Relaxed structures from a DFT study of one Hf atom on free-standing monolayer 1T-ZrS2 with one S vacancy in the upper face

They can include metastable forms and reference structures, such as a clean host or a free molecule. Learned potentials proposed many of the starting structures, and made any amorphous part.

A slab (HfS31Zr16, net moment 2 μB), relaxed in r2SCAN+rVV10:
48
Lattice="14.7135 0 0 -7.3568 12.7423 0 0 0 17" pbc="T T F"
S 5.369 11.675 6.602
S -5.381 11.744 6.945
S 0.108 2.129 6.961
S 7.405 8.3 6.955
S 3.626 8.386 6.989
S 3.866 2.149 7.116
S 10.91 2.109 7.097
S 9.213 5.125 7.087
S 5.565 5.17 7.144
S 1.9 5.292 7.115
S -1.875 5.33 7.165
S -0.083 8.511 7.208
S 1.712 11.724 7.159
S 7.418 2.075 7.278
S -3.764 8.601 7.337
S -1.895 11.697 7.277
Zr 7.278 10.646 7.885
Zr 12.912 1.012 8.106
Zr 2.039 1.151 8.31
Zr 3.664 10.58 8.293
Zr 9.175 7.127 8.384
Zr 5.547 7.383 8.419
Zr 0.01 4.277 8.508
Zr 1.831 7.451 8.533
Zr 3.712 4.303 8.644
Zr 5.622 1.021 8.743
Zr 9.266 1.007 8.728
Zr 7.35 4.135 8.739
Zr 11.104 4.132 8.659
Zr -1.892 7.427 8.673
Zr 0.002 10.586 8.682
Zr -3.73 10.73 8.775
S 5.516 9.531 9.764
S 13.006 2.955 9.876
S 1.818 3.095 9.921
S 0.015 6.33 10.013
S 10.959 6.316 10.025
S 3.719 6.404 9.991
S 7.39 6.442 9.984
S 1.965 9.568 9.985
S 4.037 12.638 9.983
S 3.617 0.185 10.069
S 9.29 3.138 10.146
S -1.916 9.557 10.13
S -6.069 10.63 10.117
S 5.532 3.211 10.173
S 0.076 12.675 10.176
Hf 6.38 11.674 10.398

A slab (HfS31Zr16, net moment 2 μB), relaxed in r2SCAN+rVV10:
48
Lattice="14.7135 0 0 -7.3568 12.7423 0 0 0 17" pbc="T T F"
S -0.002 2.198 6.578
S -5.547 11.598 6.919
S 5.543 11.598 6.919
S 3.812 2.211 6.999
S 10.897 2.211 6.999
S -1.926 5.322 7.029
S 1.922 5.322 7.029
S 7.355 8.297 7.039
S -3.723 8.429 7.113
S 3.719 8.429 7.113
S -0.002 8.494 7.093
S -1.836 11.685 7.085
S 1.832 11.685 7.085
S 7.355 2.121 7.171
S 5.556 5.275 7.183
S 9.153 5.275 7.183
Zr 1.798 1.099 8.045
Zr 12.911 1.099 8.045
Zr 7.355 10.377 8.229
Zr -0.002 4.173 8.25
Zr -1.816 7.39 8.5
Zr 1.812 7.39 8.5
Zr -3.673 10.61 8.479
Zr 3.669 10.61 8.479
Zr 5.491 1.05 8.57
Zr 9.218 1.05 8.57
Zr 3.656 4.189 8.556
Zr 11.053 4.189 8.556
Zr 5.462 7.335 8.637
Zr 9.247 7.335 8.637
Zr -0.002 10.621 8.552
Zr 7.355 4.201 8.69
S 3.44 0.027 9.813
S 11.27 0.027 9.813
S -1.762 3.054 9.905
S 1.758 3.054 9.906
S -0.002 6.225 9.886
S -1.871 9.55 9.942
S 1.867 9.55 9.942
S 5.605 9.631 9.89
S 9.105 9.631 9.89
S -3.627 6.347 10.023
S 3.623 6.347 10.023
S -0.002 12.719 10
S 5.462 3.124 10.065
S 9.248 3.124 10.065
S 7.355 6.357 10.084
Hf -0.002 1.493 10.423

A slab (HfS31Zr16, net moment 2 μB), relaxed in r2SCAN+rVV10:
48
Lattice="14.7135 0 0 -7.3568 12.7423 0 0 0 17" pbc="T T F"
Hf 7.355 10.539 6.444
S 3.815 2.183 7.392
S 10.896 2.182 7.393
S -1.864 5.314 7.463
S 1.859 5.314 7.463
S 5.536 5.333 7.532
S 9.174 5.332 7.532
S 7.355 8.363 7.462
S -3.708 8.512 7.542
S -0.002 8.494 7.466
S 3.704 8.512 7.543
S -5.573 11.683 7.513
S -1.866 11.68 7.532
S 1.862 11.68 7.533
S 5.568 11.682 7.516
S -0.002 2.009 7.55
S 7.355 2.147 7.553
Zr 2.091 1.282 8.756
Zr 12.62 1.281 8.757
Zr -0.002 4.274 8.885
Zr -1.817 7.412 8.917
Zr 1.814 7.411 8.917
Zr -0.002 10.62 8.918
Zr 5.59 1.064 9.001
Zr 9.122 1.064 9.001
Zr 7.355 4.274 9.037
Zr 3.734 4.359 8.99
Zr 10.976 4.359 8.99
Zr -3.595 10.552 9.049
Zr 5.452 7.409 9.078
Zr 9.258 7.41 9.077
Zr 3.589 10.552 9.051
Zr 7.354 10.294 9.174
S 3.587 0.044 10.334
S 11.122 0.044 10.336
S 1.835 3.141 10.345
S 12.874 3.141 10.346
S 5.5 3.189 10.445
S 9.21 3.189 10.445
S -0.002 6.347 10.369
S -1.807 9.532 10.441
S 1.802 9.531 10.442
S -3.618 6.38 10.491
S 3.614 6.379 10.491
S 7.355 6.368 10.458
S -0.002 12.716 10.47
S -5.429 9.535 10.556
S 5.424 9.535 10.556

A slab (HfS31Zr16, net moment 2 μB), relaxed in r2SCAN+rVV10:
48
Lattice="14.7135 0 0 -7.3568 12.7423 0 0 0 17" pbc="T T F"
Hf -0.001 0 6.607
S -0.002 2.29 7.287
S -5.375 11.598 7.29
S 5.372 11.599 7.288
S 3.727 2.154 7.362
S 10.982 2.155 7.36
S 7.355 8.438 7.363
S 7.354 2.135 7.513
S -1.866 5.34 7.486
S 1.862 5.34 7.486
S 5.524 5.306 7.513
S 9.184 5.306 7.513
S -3.668 8.46 7.487
S -0.002 8.496 7.513
S 3.663 8.46 7.486
S -1.804 11.688 7.487
S 1.799 11.688 7.486
Zr 1.948 1.127 8.691
Zr 12.761 1.128 8.688
Zr 7.354 10.491 8.692
Zr 5.532 1.035 8.944
Zr 9.177 1.036 8.943
Zr -0.002 4.239 8.898
Zr 3.661 4.276 8.944
Zr 11.049 4.276 8.943
Zr 5.484 7.434 8.944
Zr 9.226 7.434 8.945
Zr -3.688 10.624 8.901
Zr 3.684 10.625 8.899
Zr 7.355 4.249 8.997
Zr -1.83 7.44 8.963
Zr 1.827 7.44 8.962
Zr -0.001 10.606 8.963
S 3.593 0.049 10.311
S 11.117 0.049 10.309
S 1.836 3.092 10.31
S 12.873 3.091 10.309
S 5.597 9.606 10.311
S 9.111 9.607 10.312
S 7.355 0.012 10.393
S 5.494 3.175 10.378
S 9.215 3.174 10.378
S -0.002 6.34 10.389
S 3.685 6.367 10.393
S 7.354 6.397 10.379
S 11.024 6.367 10.393
S -1.869 9.574 10.39
S 1.865 9.574 10.389

A slab (HfS31Zr16), relaxed in r2SCAN+rVV10:
48
Lattice="14.7135 0 0 -7.3568 12.7423 0 0 0 17" pbc="T T F"
S -0.04 8.493 6.693
S 3.72 8.527 6.677
S -5.442 11.441 6.703
S 1.872 11.798 6.651
S 7.398 8.444 6.775
S -1.952 11.758 6.773
S 7.265 2.179 6.854
S 5.451 5.239 6.885
S -3.731 8.451 6.875
S 5.774 12.061 6.911
S 11.201 2.221 7.036
S 1.671 5.18 7.021
S 9.193 5.268 6.98
S -1.772 5.188 7.096
Hf 0.706 0.711 7.196
S 3.01 1.983 7.334
Zr 1.894 7.582 8.119
Zr 0.043 10.635 8.07
Zr 3.779 10.758 8.081
Zr 9.153 1.097 8.171
Zr -1.852 7.497 8.233
Zr 5.522 7.477 8.204
Zr 7.39 10.483 8.231
Zr 5.532 0.988 8.287
Zr -3.68 10.57 8.325
Zr 7.301 4.252 8.414
Zr 3.638 4.406 8.402
Zr 9.177 7.396 8.401
Zr 10.963 4.301 8.536
Zr 12.692 1.161 8.749
Zr -0.021 4.499 8.799
S 1.881 9.657 9.528
S 0.213 0.076 9.579
S -1.721 9.595 9.641
S 5.471 9.589 9.627
S 0.02 12.729 9.628
Zr 2.282 1.443 9.656
S 3.643 6.551 9.692
S 5.39 3.115 9.768
S 9.108 3.125 9.829
S 7.268 6.416 9.768
S -3.651 6.487 9.826
S 0.029 6.669 9.833
S -5.529 9.577 9.797
S 3.5 12.644 9.766
S -1.864 3.27 10.074
S -3.337 12.514 10.057
S 1.905 3.749 10.349

A slab (HfS31Zr16), relaxed in r2SCAN+rVV10:
48
Lattice="14.7135 0 0 -7.3568 12.7423 0 0 0 17" pbc="T T F"
S 3.845 2.221 6.496
S 10.923 2.219 6.485
S 7.384 8.343 6.505
S 3.687 8.392 6.536
S 1.763 11.726 6.525
S -0.012 2.075 6.584
S 7.319 2.183 6.629
S -1.854 5.302 6.631
S 1.874 5.272 6.592
S 5.55 5.26 6.628
S -3.696 8.483 6.636
S 0.006 8.495 6.633
S -5.575 11.695 6.6
S -1.855 11.73 6.6
S 5.623 11.74 6.589
S 9.176 5.296 6.664
Zr 2.098 1.223 7.747
Zr 12.67 1.229 7.765
Zr 7.392 10.353 7.779
Zr 3.656 10.597 7.762
Zr 9.077 1.106 8.008
Zr 1.847 7.346 7.999
Zr 5.489 7.315 8.043
Zr -1.826 7.444 8.033
Zr -0.073 10.671 7.988
Zr 0.009 4.255 8.068
Zr 11.001 4.314 8.121
Zr 9.235 7.37 8.134
Zr -3.672 10.617 8.07
Zr 5.575 1.101 8.155
Zr 3.74 4.295 8.151
Zr 7.352 4.258 8.177
S 3.562 0.05 9.429
S 1.819 3.066 9.438
S 11.077 0.079 9.524
S 12.888 3.075 9.452
S 0.004 6.355 9.498
S -1.85 9.577 9.501
S 9.101 9.622 9.46
S 0.034 12.715 9.547
S 9.213 3.149 9.553
S 5.512 3.189 9.633
S -3.652 6.381 9.578
S 3.65 6.42 9.56
S 7.337 6.411 9.569
S 1.807 9.537 9.564
S 5.599 9.569 9.551
Hf 3.695 10.643 10.515

A slab (HfS31Zr16, net moment 2 μB), relaxed in r2SCAN+rVV10:
48
Lattice="14.7135 0 0 -7.3568 12.7423 0 0 0 17" pbc="T T F"
S 1.661 11.807 6.49
S 7.278 2.143 6.737
S 11.106 2.137 6.701
S -1.778 5.295 6.705
S 0.027 8.463 6.738
S 5.747 11.613 6.733
S 0.176 2.095 6.833
S 1.895 5.261 6.759
S 5.557 5.314 6.829
S 9.207 5.366 6.805
S 3.842 8.327 6.763
S 3.629 2.084 6.923
S -3.674 8.582 6.903
S -1.951 11.638 6.865
S 7.289 8.541 7.057
Zr 3.587 10.645 7.589
Zr 9.162 1.094 8.038
Zr 12.969 1.073 8.088
Zr 1.873 7.365 8.108
Zr 0.072 10.639 8.109
Zr 11.047 4.243 8.192
Zr -0.011 4.292 8.226
Zr -1.783 7.358 8.185
Zr 5.529 1.05 8.297
Zr 7.398 4.233 8.256
Zr 3.779 4.291 8.288
Zr 9.21 7.45 8.323
Zr 5.551 7.297 8.479
Zr 1.881 1.349 8.571
Zr -3.395 10.452 8.558
Zr 6.898 10.421 8.693
S 2.006 9.617 9.541
S 3.675 12.731 9.542
S 9.264 3.102 9.612
S 12.887 3.13 9.616
S 0.101 12.707 9.601
S 5.565 3.149 9.74
S -3.605 6.32 9.667
S 3.583 6.342 9.746
S 0.062 6.385 9.654
S -5.52 9.651 9.698
S -7.335 12.718 9.653
S -3.708 12.702 9.732
S 7.482 6.227 9.8
S -1.622 9.453 9.808
S 1.84 3.321 9.888
Hf 4.081 10.515 10.421
S 5.891 8.986 10.51

A slab (HfS31Zr16), relaxed in r2SCAN+rVV10:
48
Lattice="14.7135 0 0 -7.3568 12.7423 0 0 0 17" pbc="T T F"
S 3.823 8.063 6.522
S 1.487 11.984 6.49
S 0.023 8.461 6.717
S 1.88 5.121 6.824
S -1.805 5.233 6.843
S 5.604 5.246 6.916
S 7.361 2.136 7.011
S 9.25 5.328 6.97
S -3.677 8.609 7.036
Zr 3.215 10.366 7.038
S -2.034 11.693 6.999
S 3.607 2.033 7.13
S 11.182 1.998 7.123
S 0.07 1.96 7.187
S 7.392 8.695 7.192
S 5.319 11.504 7.679
Zr 1.849 7.268 8.053
Zr -0.009 10.659 8.105
Zr -1.726 7.368 8.264
Zr 9.193 1.112 8.448
Zr 0.002 4.29 8.39
Zr 3.763 4.258 8.419
Zr 11.105 4.264 8.387
Zr 5.571 7.276 8.375
Zr 9.291 7.392 8.429
Zr 5.535 1.062 8.494
Zr 7.409 4.222 8.471
Zr -3.346 10.445 8.749
Zr 12.95 1.208 8.776
Zr 1.883 1.348 8.834
Zr 7.249 10.364 9.027
S 2.12 9.648 9.255
S 0.141 6.444 9.736
S 3.634 6.445 9.722
S -3.572 6.366 9.82
Hf 4.107 10.899 9.807
S 0.076 12.614 9.785
S 5.553 3.181 9.918
S 9.232 3.203 9.88
S 7.401 6.336 9.873
S -1.524 9.442 9.904
S -1.796 3.349 10.003
S -5.357 9.515 10.014
S -3.665 12.677 9.951
S 1.894 3.38 10.077
S -7.234 12.687 10.051
S 10.987 0.422 10.377
S 5.721 9.208 10.51

A slab (HfS31Zr16, net moment 2 μB), relaxed in r2SCAN+rVV10:
48
Lattice="14.7135 0 0 -7.3568 12.7423 0 0 0 17" pbc="T T F"
S 5.33 11.73 6.227
S 1.13 11.975 6.307
S 10.892 2.265 6.561
S 0.218 2.099 6.777
S -1.81 5.345 6.77
S 0.072 8.427 6.79
S 2.004 5.352 6.917
S 7.171 2.271 6.987
S 3.643 2.143 7.063
Zr 3.127 10.843 7.052
S -2.186 11.631 7.123
S 9.138 5.475 7.198
S 5.625 5.456 7.257
S -3.772 8.593 7.323
S 4.231 8.568 7.256
Zr 12.747 1.154 7.676
S 7.504 8.975 8.026
Zr 9.047 1.089 8.128
Zr 0.006 4.285 8.198
Zr -0.096 10.629 8.155
Zr 11.067 4.269 8.293
Zr -1.724 7.371 8.319
Zr 1.873 7.465 8.346
Zr 5.461 1.038 8.527
Zr 1.861 1.312 8.54
Zr 3.756 4.31 8.543
Hf 5.544 10.529 8.524
Zr 7.391 4.216 8.64
Zr 9.405 7.363 8.924
Zr -3.326 10.392 9.011
S 3.761 12.421 9.025
Zr 5.623 7.256 9.052
S 2.054 9.833 9.25
S 7.316 12.316 9.256
S 12.906 2.937 9.489
S 0.127 6.337 9.742
S 0.096 12.734 9.734
S 9.332 3.011 9.771
S 1.727 3.249 9.931
S -3.86 12.711 9.937
S 5.494 3.136 10.026
S -3.371 6.129 9.981
S -1.405 9.397 10.036
S 3.54 6.366 10.07
S 7.502 6.183 10.316
Zr 7.767 10.095 10.258
S -4.774 9.149 10.76
S 5.491 9.352 10.773

A slab (HfS31Zr16), relaxed in r2SCAN+rVV10:
48
Lattice="14.7135 0 0 -7.3568 12.7423 0 0 0 17" pbc="T T F"
S 4.75 12.003 6.219
S 0.094 2.157 6.756
S 10.813 2.282 6.849
S 1.988 5.345 6.923
S 1.518 11.841 6.872
S 3.731 2.107 6.984
S -1.862 5.383 6.978
S 7.232 2.2 7.145
S 5.676 5.38 7.125
S 0.028 8.504 7.066
S 3.983 8.627 7.102
S 9.205 5.375 7.281
S -2.007 11.566 7.312
Hf 5.953 10.31 7.427
S -3.67 8.566 7.454
S 7.699 8.603 7.633
Zr 12.733 1.079 7.872
Zr 0.021 4.282 8.242
Zr 1.894 1.308 8.343
Zr 1.967 7.476 8.377
Zr 3.275 10.843 8.36
Zr 9.107 1.137 8.466
Zr 11.083 4.218 8.543
Zr 3.759 4.313 8.459
Zr 5.51 1.043 8.615
Zr -1.666 7.351 8.57
Zr 0.059 10.67 8.552
S 7.407 12.126 8.628
Zr 7.379 4.243 8.71
Zr 5.616 7.297 8.73
Zr 9.419 7.254 8.992
Zr -3.328 10.38 9.115
S -1.697 2.97 9.641
S 11.165 0.121 9.682
S 1.797 3.176 9.835
S 0.193 6.264 9.842
Zr 7.744 9.977 9.77
S 1.832 9.492 9.92
S 5.328 9.724 9.875
S -3.967 12.725 9.889
S 7.357 0.05 10.029
S 9.271 3.14 10.034
S 5.446 3.168 10.037
S 3.654 6.329 9.983
S -3.352 6.158 10.158
S 7.385 6.283 10.29
S -1.505 9.382 10.271
S -4.922 9.173 10.781

A slab (HfS31Zr16), relaxed in r2SCAN+rVV10:
48
Lattice="14.7135 0 0 -7.3568 12.7423 0 0 0 17" pbc="T T F"
S 5.28 12.335 5.935
S 0.159 2.235 6.896
S 10.761 2.219 7.086
S -1.902 5.43 7.149
S 3.799 2.126 7.225
S 2 5.422 7.17
S 0.05 8.538 7.338
Hf 5.867 10.476 7.271
S 7.331 2.092 7.427
S 5.66 5.442 7.438
S 9.147 5.407 7.45
S -3.752 8.605 7.608
S 3.983 8.755 7.574
S -1.907 11.56 7.572
S 2.029 11.565 7.606
S 7.456 8.651 7.868
Zr 12.809 1.061 7.965
Zr 0.002 4.313 8.407
Zr 1.892 1.326 8.496
Zr 11.067 4.216 8.692
Zr 3.769 4.337 8.699
Zr 1.905 7.452 8.742
S 7.383 12.134 8.696
Zr 9.212 1.057 8.815
Zr -1.757 7.361 8.751
Zr 0.113 10.593 8.834
Zr 5.546 1.044 8.888
Zr 7.396 4.23 8.91
Zr 9.282 7.327 9.129
Zr 5.543 7.318 9.161
Zr -3.426 10.415 9.269
Zr 3.71 10.573 9.457
S -1.697 3.023 9.768
S 11.4 0.212 10.012
S 1.763 3.172 10.007
Zr 7.269 10.043 9.991
S 3.383 0.011 10.071
S 0.08 6.238 10.082
S 7.401 0.01 10.296
S 5.451 3.161 10.274
S 9.328 3.155 10.252
S -3.474 6.215 10.299
S 3.562 6.258 10.314
S 1.716 9.383 10.415
S 7.418 6.184 10.526
S -1.632 9.401 10.46
S -5.223 9.337 10.798
S 5.248 9.247 11.065

A slab (HfS31Zr16), relaxed in r2SCAN+rVV10:
48
Lattice="14.7135 0 0 -7.3568 12.7423 0 0 0 17" pbc="T T F"
S -5.343 11.24 6.173
S 7.28 8.125 6.418
S -3.631 8.143 6.663
S -1.751 11.62 6.655
S 7.332 2.029 6.945
S 9.131 4.993 6.921
S 5.408 5.197 6.932
S -0.048 8.363 6.866
S 3.484 8.518 6.882
S 1.888 11.664 6.957
S 6.591 12.552 7.129
S 11.117 2.04 7.175
S 3.31 2.236 7.372
S -1.678 4.976 7.371
S 1.547 5.106 7.384
Zr 7.464 10.191 7.608
Hf 1.748 0.411 7.695
Zr -3.653 10.413 7.894
Zr 9.139 7.193 8.074
Zr 5.397 7.368 8.163
Zr -0.141 10.524 8.232
Zr 5.471 0.89 8.284
Zr -1.908 7.325 8.317
Zr 7.178 4.114 8.441
Zr 1.721 7.424 8.443
Zr 9.047 1.018 8.49
Zr 3.396 10.46 8.499
Zr 10.898 4.219 8.58
Zr 3.615 4.605 8.667
Zr 12.663 1.195 8.838
Zr 0.021 4.357 9.308
S 9.071 9.483 9.297
S 5.698 9.764 9.301
S -3.96 12.383 9.44
S 0.463 1.654 9.455
S 7.288 6.395 9.639
S -1.972 9.514 9.639
S 10.858 6.448 9.787
S -0.179 12.6 9.813
S 5.352 3.03 9.876
S 3.76 6.816 9.948
S 1.651 9.588 9.886
Zr 2.964 2.056 9.968
S 9.012 3.085 9.957
S 3.647 12.596 9.97
S -0.118 6.669 10.131
S 12.575 3.268 10.296
S 2.098 4.222 10.827

A slab (HfS31Zr16), relaxed in r2SCAN+rVV10:
48
Lattice="14.7135 0 0 -7.3568 12.7423 0 0 0 17" pbc="T T F"
S -5.296 10.984 6.225
S 4.338 2.748 6.921
S -1.755 11.681 7.149
S -3.784 8.208 7.3
S -0.159 2.039 7.374
S 10.869 2.188 7.39
S 0.054 8.407 7.355
S 7.472 2.216 7.451
S -1.835 5.21 7.531
S 1.953 11.677 7.486
S 1.85 5.126 7.61
S 9.185 5.246 7.585
S 5.69 5.483 7.634
S 3.793 8.482 7.645
Hf -6.485 12.425 7.606
S 7.308 8.382 7.722
S 5.806 11.606 7.849
Zr 2.216 2.414 8.024
Zr -3.791 10.565 8.251
Zr 5.381 1.129 8.49
Zr 12.563 1.194 8.693
Zr -0.026 10.602 8.69
Zr -1.848 7.502 8.756
Zr 1.889 7.433 8.901
S 2.885 0.202 9.035
Zr 9.031 0.967 8.975
Zr 10.983 4.29 9.032
Zr 7.357 4.188 9.103
Zr 9.227 7.329 9.057
Zr 3.719 10.554 9.113
Zr -0.099 4.381 9.176
Zr 3.929 4.444 9.158
Zr 5.522 7.272 9.327
Zr 7.287 10.135 9.347
S -1.985 9.666 10.013
S -0.231 12.697 10.176
S 1.857 3.212 10.334
S -5.233 9.582 10.277
S 1.715 9.56 10.31
S 11.03 0.07 10.351
S 5.525 2.939 10.366
S 12.848 3.012 10.391
S -3.574 6.366 10.413
S -0.084 6.485 10.388
S 9.223 3.112 10.458
S 7.476 6.309 10.628
S 3.498 6.489 10.587
S 5.351 9.543 10.775

A slab (HfS31Zr16, net moment 2 μB), relaxed in r2SCAN+rVV10:
48
Lattice="14.7135 0 0 -7.3568 12.7423 0 0 0 17" pbc="T T F"
S -5.432 11.636 6.578
S -0.063 2.13 6.923
S 5.481 11.735 6.921
S 3.844 2.187 7
S 10.888 2.211 7.046
S 7.387 8.321 6.998
S -3.688 8.405 7.031
S -1.764 11.737 7.032
S -1.897 5.295 7.117
S 1.868 5.301 7.085
S 0.021 8.485 7.097
S 3.701 8.477 7.086
S 1.824 11.74 7.117
S 7.37 2.165 7.188
S 5.539 5.299 7.173
S 9.169 5.279 7.187
Zr 7.433 10.622 8.044
Zr 1.875 0.997 8.05
Zr 12.691 1.171 8.234
Zr -3.721 10.645 8.25
Zr 0.02 4.247 8.481
Zr -1.841 7.464 8.504
Zr -0.027 10.607 8.505
Zr 3.691 10.605 8.481
Zr 5.479 1.065 8.558
Zr 9.109 1.052 8.642
Zr 3.678 4.223 8.569
Zr 11.002 4.33 8.643
Zr 1.863 7.421 8.554
Zr 5.541 7.449 8.57
Zr 9.177 7.468 8.556
Zr 7.34 4.259 8.693
S 1.769 2.962 9.816
S 5.681 9.736 9.813
S 11.166 0.028 9.894
S 12.919 3.061 9.895
S 0.003 6.338 9.945
S -1.945 9.619 9.887
S 1.871 9.574 9.945
S -5.571 9.68 9.906
S -3.81 12.727 9.909
S -3.65 6.419 10.026
S 3.682 6.371 10
S -0.026 12.698 10.027
S 5.459 3.159 10.066
S 9.206 3.182 10.089
S 7.353 6.438 10.066
Hf -6.044 11.983 10.422

A slab (HfS31Zr16), relaxed in r2SCAN+rVV10:
48
Lattice="14.7135 0 0 -7.3568 12.7423 0 0 0 17" pbc="T T F"
S 5.036 11.893 6.652
S -0.02 2.175 6.926
S 7.423 8.073 6.942
S 3.892 2.216 7.234
S 10.803 2.237 7.166
S -1.912 5.331 7.174
S 1.975 5.343 7.172
S -3.649 8.504 7.204
S 0.046 8.582 7.232
S 3.843 8.559 7.233
Zr 6.844 10.413 7.347
S 1.741 11.788 7.308
S 9.144 5.215 7.359
S 5.558 5.271 7.371
S -5.65 11.52 7.426
S -1.804 11.724 7.373
S 7.289 2.126 7.47
Zr 12.707 1.194 8.199
Zr 1.885 1.255 8.252
Zr 0.029 4.327 8.466
Zr -1.758 7.42 8.6
Zr 1.903 7.472 8.586
Zr 3.601 10.722 8.6
Zr 5.612 7.369 8.711
Zr 9.279 7.397 8.674
Zr 3.708 4.288 8.828
Zr 11.026 4.279 8.765
Zr -3.535 10.513 8.77
Zr 0.001 10.625 8.797
Zr 5.39 1.032 8.919
Zr 9.08 1.077 8.878
Zr 7.36 4.205 8.93
S 6.012 10.053 9.668
Hf -6.448 11.41 9.808
S -1.729 3.055 9.903
S 11.273 0.071 9.979
S 1.712 3.077 9.965
S 0.078 6.342 10.021
S -3.574 6.384 10.124
S 3.716 6.466 10.146
S 1.973 9.568 10.116
S -4.097 12.699 10.091
S 7.387 6.497 10.225
S -1.775 9.485 10.225
S 5.44 3.204 10.348
S 9.257 3.208 10.306
S -5.308 9.36 10.297
S -0.007 12.712 10.324

A slab (HfS31Zr16), relaxed in r2SCAN+rVV10:
48
Lattice="14.7135 0 0 -7.3568 12.7423 0 0 0 17" pbc="T T F"
S -5.515 11.098 6.207
S 7.301 8.144 6.671
S -1.796 11.632 6.699
S -3.684 8.123 6.774
S -0.022 8.407 6.91
S 3.604 8.513 6.925
S 1.853 11.734 6.93
S 7.356 2.108 7.005
S 11.022 2.141 7.137
S 9.153 5.082 7.1
S 5.509 5.271 7.062
S 5.628 11.927 7.078
S 3.58 2.334 7.175
S -1.741 5.058 7.32
S 1.643 5.218 7.308
Hf 2.18 0.409 7.373
Zr 7.355 10.212 7.841
Zr -3.629 10.326 7.971
Zr 5.561 0.902 8.317
Zr -0.03 10.584 8.26
Zr 3.659 10.616 8.34
Zr 9.149 7.241 8.352
Zr -1.862 7.357 8.387
Zr 5.414 7.4 8.401
Zr 9.059 1.024 8.522
S 0.471 1.698 8.485
Zr 1.789 7.537 8.474
Zr 12.582 1.123 8.643
Zr 7.213 4.152 8.586
Zr 10.953 4.241 8.705
Zr 3.638 4.672 8.674
Zr 0.025 4.379 9.124
S -3.938 12.443 9.393
S 9.099 9.575 9.483
S 5.676 9.641 9.634
Zr 2.817 2.107 9.719
S -1.929 9.556 9.68
S 1.809 9.684 9.814
S 5.272 3.013 9.911
S 7.314 6.369 9.874
S 10.946 6.435 9.95
S -0.148 12.611 9.879
S 9.063 3.084 10.044
S 3.622 12.669 9.999
S -0.066 6.657 10.102
S 3.681 6.751 10.087
S 12.748 3.127 10.212
S 1.908 4.098 10.793

A slab (HfS31Zr16, net moment 2 μB), relaxed in r2SCAN+rVV10:
48
Lattice="14.7135 0 0 -7.3568 12.7423 0 0 0 17" pbc="T T F"
S 5.412 11.616 6.577
S 0.043 2.111 6.921
S -5.504 11.718 6.92
S 3.806 2.194 7.04
S 10.85 2.17 6.997
S 7.307 8.305 6.997
S 3.667 8.387 7.028
S 1.744 11.718 7.027
S -1.888 5.282 7.083
S 1.875 5.277 7.112
S -3.723 8.46 7.083
S -0.041 8.467 7.091
S -1.846 11.722 7.112
S 7.324 2.147 7.18
S 5.525 5.263 7.181
S 9.156 5.282 7.169
Zr 12.818 0.979 8.046
Zr 7.262 10.605 8.045
Zr 2.006 1.155 8.231
Zr 3.701 10.628 8.25
Zr -0.039 4.229 8.479
Zr -1.884 7.403 8.548
Zr 1.821 7.447 8.499
Zr -3.709 10.588 8.478
Zr 0.007 10.59 8.498
Zr 5.587 1.036 8.636
Zr 9.214 1.045 8.553
Zr 11.015 4.204 8.569
Zr 3.694 4.314 8.636
Zr 9.152 7.43 8.569
Zr 5.515 7.451 8.554
Zr 7.355 4.242 8.687
S 12.926 2.94 9.813
S 9.013 9.718 9.812
S 3.529 0.011 9.89
S 1.778 3.045 9.891
S -0.023 6.321 9.94
S -1.891 9.556 9.94
S 1.923 9.601 9.885
S 5.55 9.663 9.905
S 3.788 12.711 9.905
S 3.63 6.401 10.022
S 11.013 6.354 9.998
S 0.005 12.679 10.021
S 9.233 3.141 10.063
S 5.488 3.164 10.082
S 7.34 6.419 10.063
Hf 6.02 11.968 10.423

A slab (HfS31Zr16, net moment 2 μB), relaxed in r2SCAN+rVV10:
48
Lattice="14.7135 0 0 -7.3568 12.7423 0 0 0 17" pbc="T T F"
Hf 5.565 9.568 6.496
S 3.622 8.441 7.272
S 7.506 8.465 7.341
S 5.584 11.799 7.344
S -1.794 5.317 7.429
S 1.88 5.288 7.419
S 5.584 5.327 7.378
S 0.019 8.51 7.42
S 1.908 11.698 7.379
S 7.382 2.118 7.478
S 11.101 2.143 7.457
S 9.261 5.326 7.454
S 0.162 2.09 7.566
S 3.623 2.064 7.579
S -3.611 8.624 7.566
S -1.901 11.632 7.58
Zr 3.786 4.364 8.841
Zr 5.527 7.481 8.829
Zr 0.173 10.623 8.841
Zr 3.744 10.569 8.833
Zr 5.594 1.086 8.939
Zr 9.289 1.062 8.904
Zr 12.921 1.053 8.946
Zr 11.058 4.246 8.933
Zr 0.023 4.316 8.87
Zr 7.42 4.299 8.904
Zr -1.754 7.388 8.873
Zr 1.936 7.468 8.858
Zr 9.22 7.454 8.941
Zr 7.088 10.442 9.022
Zr 1.889 1.368 9.268
Zr -3.371 10.479 9.268
S -1.783 3.196 10.346
S 5.555 3.226 10.325
S 9.239 3.191 10.338
S -3.627 6.388 10.345
S 0.063 6.388 10.331
S 3.714 6.369 10.33
S 7.377 6.374 10.343
S 1.873 9.558 10.33
S -5.529 9.666 10.28
S -7.251 12.648 10.279
S 0.071 12.724 10.325
S 3.71 12.728 10.343
S -3.653 12.737 10.397
S 1.891 3.394 10.503
S -1.616 9.468 10.504
S 5.447 9.495 10.503
